Relaxed structures: Fm-3m NaCl(100) on Imma SiB3(110)

6 cells of NaCl(100) on 2 of SiB3(110), with [01-1] along [1-11]; the film is strained by +4.8% and −3.6% in the plane and +0.0% along its normal. The learned potential PET-MAD placed the film on the substrate, for up to three pairs of terminations. DFT then relaxed up to 6 Å on each side of the interface, with the rest of the substrate held and the rest of the film rigid, and the same atoms of each slab alone.

The interface (168 B, 42 Cl, 42 Na and 56 Si atoms), relaxed in r2SCAN+rVV10:
308
Lattice="3.0998 7.5344 0 -9.2995 7.5344 0 0 0 56" pbc="T T F"
B -6.198 9.463 6.667
B 0.001 9.463 6.667
B -6.984 8.062 6.901
B -5.364 8.089 6.895
B -0.784 8.062 6.901
B 0.835 8.089 6.895
Si 0.012 3.077 7.233
Si -3.088 10.611 7.233
B -1.625 2.044 7.499
B -7.658 9.529 7.53
B -1.458 9.529 7.53
B -4.725 9.579 7.499
B -3.079 2.974 8.04
B -6.159 7.028 8.016
B 0.041 7.028 8.016
B -6.179 10.509 8.04
Si -3.481 4.936 8.111
Si -6.581 12.47 8.111
Si -5.786 5.079 8.202
Si 0.414 5.079 8.202
B -7.592 7.958 8.513
B -4.708 8.004 8.481
B -1.392 7.958 8.513
B 1.492 8.004 8.481
Si -3.047 7.031 8.954
Si -6.146 14.565 8.954
B -2.102 2.023 9.232
B -5.202 9.558 9.232
B -7.148 9.528 9.26
B -0.948 9.528 9.26
B -6.15 8.051 9.543
B 0.049 8.051 9.543
B 0.035 4.181 10.012
B -3.065 11.715 10.012
B -0.953 2.708 10.318
B 0.981 2.669 10.344
B -4.053 10.243 10.318
B -2.119 10.204 10.344
Si -3.092 5.145 10.53
Si -6.192 12.679 10.53
B -1.384 4.279 11.031
B -4.484 11.814 11.031
B -4.777 4.216 11.088
B 1.422 4.216 11.088
Si -5.791 7.19 11.381
Si 0.409 7.19 11.381
B -6.178 5.193 11.535
B 0.021 5.193 11.535
B -0.013 1.797 11.554
B -3.113 9.331 11.554
Si -3.476 7.328 11.662
Si 2.724 7.328 11.662
B -1.419 2.771 12.025
B -4.519 10.306 12.025
B -7.912 10.252 12.061
B -1.712 10.252 12.061
Si -6.215 9.415 12.618
Si -0.016 9.415 12.618
B -0.963 4.322 12.75
B -4.062 11.857 12.75
B -5.237 4.289 12.772
B 0.963 4.289 12.772
B -0.016 2.831 13.098
B -3.116 10.366 13.098
B -3.116 6.473 13.464
B -6.215 14.008 13.464
B -4.062 4.982 13.813
B -2.137 5.015 13.79
B -7.162 12.517 13.813
B -5.237 12.55 13.79
Si -6.215 7.424 13.944
Si -0.016 7.424 13.944
B -4.519 6.533 14.537
B 1.681 6.533 14.537
B -7.912 6.587 14.501
B -1.712 6.587 14.501
Si -0.394 1.958 14.892
Si -3.494 9.492 14.892
B -3.084 4.119 15.032
B -3.116 7.5 15.006
B 3.084 7.5 15.006
B -6.184 11.654 15.032
Si -5.806 9.661 15.146
Si 0.394 9.661 15.146
B -4.488 5.032 15.537
B 1.712 5.032 15.537
B -1.681 5.086 15.501
B -4.781 12.621 15.501
Si 0.016 4.195 16.094
Si -3.084 11.73 16.094
B -4.062 6.604 16.248
B -2.137 6.637 16.226
B 2.137 6.604 16.248
B -5.237 14.171 16.226
B -3.084 5.146 16.574
B -6.184 12.68 16.574
B -6.184 8.788 16.94
B 0.016 8.788 16.94
B -7.162 7.33 17.266
B -5.237 7.297 17.288
B -0.963 7.33 17.266
B 0.963 7.297 17.288
Si 0.016 2.204 17.42
Si -3.084 9.739 17.42
B -4.781 8.848 18.013
B 1.419 8.848 18.013
B -7.587 8.902 17.977
B -1.388 8.902 17.977
Si -2.706 4.273 18.368
Si -5.806 11.807 18.368
B -6.215 6.434 18.508
B -0.016 6.434 18.508
B -6.184 9.815 18.482
B 0.016 9.815 18.482
Si -0.394 4.442 18.622
Si -3.494 11.976 18.622
B -4.812 7.347 19.013
B 1.388 7.347 19.013
B -7.619 7.401 18.977
B -1.419 7.401 18.977
Si -3.116 6.51 19.57
Si -6.215 14.044 19.57
B -5.237 8.919 19.724
B 0.963 8.919 19.724
B -7.162 8.952 19.702
B -0.963 8.952 19.702
B -6.215 7.461 20.05
B -0.016 7.461 20.05
B -0.016 3.568 20.416
B -3.116 11.103 20.416
B -8.337 9.645 20.742
B -2.137 9.645 20.742
B -0.963 2.077 20.765
B -4.062 9.612 20.765
Si -3.116 4.519 20.896
Si -6.215 12.053 20.896
B -1.419 3.628 21.489
B 1.388 3.682 21.453
B -4.519 11.163 21.489
B -1.712 11.217 21.453
Si -6.594 6.588 21.844
Si -0.394 6.588 21.844
B 0.016 1.214 21.984
B -0.016 4.595 21.958
B -3.084 8.749 21.984
B -3.116 12.13 21.958
Si -2.706 6.756 22.098
Si -5.806 14.291 22.098
B -1.388 2.127 22.489
B -7.881 9.716 22.453
B -4.488 9.662 22.489
B -1.681 9.716 22.453
Si -6.184 8.825 23.046
Si 0.016 8.825 23.046
B -0.963 3.699 23.2
B 0.963 3.732 23.178
B -4.062 11.233 23.2
B -2.137 11.267 23.178
B 0.016 2.241 23.526
B -3.084 9.776 23.526
B -3.084 5.883 23.892
B -6.184 13.418 23.892
B -4.062 4.425 24.218
B -2.137 4.392 24.241
B -5.237 11.927 24.241
B -7.162 11.96 24.218
Si -6.184 6.834 24.372
Si 0.016 6.834 24.372
B -4.488 5.997 24.929
B 1.712 5.997 24.929
B -1.684 5.942 24.97
B -4.791 13.481 24.98
Si 0.352 1.387 25.345
Si -2.739 8.922 25.33
B -3.09 6.924 25.441
B -3.121 3.523 25.459
B -6.221 11.055 25.453
B -6.2 14.455 25.458
Si -6.631 9.073 25.632
Si -0.409 9.061 25.587
B -4.528 4.499 25.9
B 1.67 4.486 25.909
B -1.714 4.433 25.984
B -4.817 11.973 25.967
Si 0 3.564 26.521
Si -3.107 11.119 26.467
B -4.108 6.058 26.633
B -2.142 6.006 26.672
B 2.13 6.019 26.675
B -5.269 13.54 26.694
B -3.148 4.564 26.997
B -6.236 12.039 26.996
B -0.016 8.164 27.382
B -6.276 8.212 27.472
B -5.302 6.735 27.677
B -0.957 6.685 27.739
B -7.222 6.704 27.765
B 0.947 6.701 27.76
Si -3.175 9.196 27.998
Si -0.034 1.668 28.125
B -1.48 8.237 28.434
B -4.828 8.253 28.476
B 1.389 8.269 28.484
B -7.656 8.219 28.609
Si -3.537 3.576 28.786
Si -6.594 11.166 28.821
Si -2.738 11.292 28.849
B -6.218 5.765 28.901
B -0.043 9.176 28.87
Si 0.358 3.76 28.969
B -0.028 5.749 28.98
B -6.207 9.176 29.06
B -4.788 6.687 29.348
B -1.48 6.716 29.44
Si -3.124 5.665 29.48
B -7.599 6.654 29.51
B 1.421 6.754 29.518
Si -6.205 13.228 29.839
B -0.877 8.226 30.063
B 0.713 8.245 30.112
B -5.28 8.114 30.194
B -6.99 8.097 30.262
B -0.08 6.786 30.417
B -6.122 6.596 30.484
Na -4.186 11.405 31.218
Cl -4.252 8.755 31.677
Cl -7.815 8.829 31.878
Na 0.647 3.79 31.954
Cl -6.188 12.875 32.324
Cl -0.315 6.244 32.352
Na -3.055 5.142 32.543
Na 2.111 7.862 32.481
Na -1.177 9.275 32.511
Cl -1.76 2.843 32.861
Na -6.547 6.489 32.924
Cl -2.302 11.552 33.064
Cl 0.784 4.043 35.432
Cl -2.837 5.402 35.427
Cl 2.344 7.775 35.367
Cl -1.289 8.979 35.438
Na -5.993 12.769 35.425
Na -1.805 2.82 35.493
Na -0.243 6.512 35.486
Cl -6.48 6.611 35.549
Na -3.874 7.883 35.543
Na -7.487 9.121 35.516
Cl -4.959 10.305 35.528
Na -2.379 11.52 35.613
Cl -1.817 2.79 38.271
Na 0.766 4.045 38.271
Na -2.85 5.301 38.271
Na -6.467 6.557 38.271
Cl -0.267 6.557 38.271
Cl -3.883 7.812 38.271
Na 2.316 7.812 38.271
Cl -7.5 9.068 38.271
Na -1.3 9.068 38.271
Na -4.917 10.324 38.271
Cl -2.333 11.58 38.271
Cl -5.95 12.835 38.271
Na -1.817 2.79 41.046
Cl 0.766 4.045 41.046
Cl -2.85 5.301 41.046
Cl -6.467 6.557 41.046
Na -0.267 6.557 41.046
Na -3.883 7.812 41.046
Cl 2.316 7.812 41.046
Na -7.5 9.068 41.046
Cl -1.3 9.068 41.046
Cl -4.917 10.324 41.046
Na -2.333 11.58 41.046
Na -5.95 12.835 41.046
Cl -1.817 2.79 43.821
Na 0.766 4.045 43.821
Na -2.85 5.301 43.821
Na -6.467 6.557 43.821
Cl -0.267 6.557 43.821
Cl -3.883 7.812 43.821
Na 2.316 7.812 43.821
Cl -7.5 9.068 43.821
Na -1.3 9.068 43.821
Na -4.917 10.324 43.821
Cl -2.333 11.58 43.821
Cl -5.95 12.835 43.821
Na -1.805 2.796 46.614
Cl 0.764 4.045 46.583
Cl -2.853 5.301 46.583
Cl -6.469 6.556 46.583
Na -0.255 6.564 46.614
Na -3.872 7.819 46.614
Cl 2.314 7.812 46.583
Na -7.488 9.075 46.614
Cl -1.302 9.068 46.583
Cl -4.919 10.323 46.583
Na -2.322 11.587 46.614
Na -5.938 12.842 46.614
Na 0.768 4.046 49.316
Na -2.848 5.302 49.316
Na -6.465 6.558 49.316
Na 2.318 7.813 49.316
Na -1.298 9.069 49.316
Na -4.915 10.325 49.316
Cl -1.816 2.789 49.422
Cl -0.267 6.556 49.422
Cl -3.883 7.812 49.422
Cl -7.499 9.068 49.422
Cl -2.333 11.579 49.422
Cl -5.949 12.835 49.422

The strained slab of Fm-3m NaCl(100) alone (42 Cl and 42 Na atoms), relaxed in r2SCAN+rVV10:
84
Lattice="3.0998 7.5344 0 -9.2995 7.5344 0 0 0 30.24" pbc="T T F"
Cl -1.784 2.792 6.744
Cl -0.229 6.559 6.749
Cl -2.3 11.581 6.746
Cl -5.91 12.839 6.748
Cl -3.847 7.814 6.75
Cl -7.463 9.07 6.751
Na 0.801 4.05 6.852
Na -2.814 5.306 6.85
Na -6.442 6.554 6.858
Na 2.353 7.821 6.856
Na -1.263 9.068 6.855
Na -4.876 10.325 6.859
Na -1.781 2.79 9.545
Na -0.232 6.559 9.545
Na -3.848 7.81 9.547
Na -7.459 9.073 9.547
Na -2.296 11.581 9.539
Na -5.915 12.837 9.546
Cl 0.803 4.046 9.58
Cl -2.813 5.3 9.579
Cl -6.435 6.554 9.584
Cl 2.355 7.815 9.582
Cl -1.262 9.071 9.582
Cl -4.885 10.32 9.585
Cl -1.782 2.79 12.344
Na 0.801 4.046 12.344
Na -2.815 5.301 12.344
Na -6.432 6.557 12.344
Cl -0.232 6.557 12.344
Cl -3.848 7.813 12.344
Na 2.351 7.813 12.344
Cl -7.465 9.069 12.344
Na -1.265 9.069 12.344
Na -4.882 10.324 12.344
Cl -2.299 11.58 12.344
Cl -5.915 12.836 12.344
Na -1.782 2.79 15.12
Cl 0.801 4.046 15.12
Cl -2.815 5.301 15.12
Cl -6.432 6.557 15.12
Na -0.232 6.557 15.12
Na -3.848 7.813 15.12
Cl 2.351 7.813 15.12
Na -7.465 9.069 15.12
Cl -1.265 9.069 15.12
Cl -4.882 10.324 15.12
Na -2.299 11.58 15.12
Na -5.915 12.836 15.12
Cl -1.782 2.79 17.895
Na 0.801 4.046 17.895
Na -2.815 5.301 17.895
Na -6.432 6.557 17.895
Cl -0.232 6.557 17.895
Cl -3.848 7.813 17.895
Na 2.351 7.813 17.895
Cl -7.465 9.069 17.895
Na -1.265 9.069 17.895
Na -4.882 10.324 17.895
Cl -2.299 11.58 17.895
Cl -5.915 12.836 17.895
Na -1.77 2.797 20.688
Cl 0.799 4.045 20.657
Cl -2.818 5.301 20.657
Cl -6.434 6.557 20.657
Na -0.22 6.564 20.688
Na -3.837 7.82 20.688
Cl 2.349 7.812 20.657
Na -7.453 9.076 20.688
Cl -1.268 9.068 20.657
Cl -4.884 10.324 20.657
Na -2.287 11.587 20.688
Na -5.903 12.843 20.688
Na 0.803 4.047 23.39
Na -2.813 5.302 23.39
Na -6.43 6.558 23.39
Na 2.353 7.814 23.39
Na -1.263 9.069 23.39
Na -4.88 10.325 23.39
Cl -1.782 2.789 23.496
Cl -0.232 6.557 23.496
Cl -3.848 7.812 23.496
Cl -7.465 9.068 23.496
Cl -2.298 11.579 23.496
Cl -5.915 12.835 23.496
